Relaxed structures: bilayer TaReTe4

The layers stand free in vacuum.

The bilayer (4 Re, 4 Ta and 16 Te atoms), relaxed in r2SCAN+rVV10:
24
Lattice="3.534 0 0 0 12.605 0 0 0 25.92" pbc="T T F"
Te 1.767 8.445 7.324
Te 1.767 2.274 7.361
Te 0 5.295 7.949
Te 0 11.648 7.903
Re 0 2.877 9.303
Ta 0 9.086 9.317
Ta 1.767 0.596 9.518
Re 1.767 6.796 9.489
Te 1.767 4.378 10.82
Te 1.767 10.64 10.915
Te 0 7.371 11.444
Te 0 1.262 11.504
Te 0 4.189 14.407
Te 0 10.307 14.459
Te 1.767 0.951 15.011
Te 1.767 7.312 15.08
Ta 1.767 3.52 16.392
Re 1.767 9.726 16.418
Re 0 5.809 16.597
Ta 0 12.009 16.604
Te 0 1.976 18.013
Te 0 8.222 17.954
Te 1.767 5.206 18.541
Te 1.767 11.365 18.596

One layer alone (2 Re, 2 Ta and 8 Te atoms), relaxed in r2SCAN+rVV10:
12
Lattice="3.534 0 0 0 12.605 0 0 0 25.92" pbc="T T F"
Te 0 4.171 14.414
Te 0 10.319 14.476
Te 1.767 0.953 14.987
Te 1.767 7.312 15.064
Ta 1.767 3.513 16.4
Re 1.767 9.726 16.42
Re 0 5.807 16.592
Ta 0 12.02 16.612
Te 0 8.222 17.948
Te 0 1.975 18.025
Te 1.767 5.213 18.537
Te 1.767 11.362 18.598
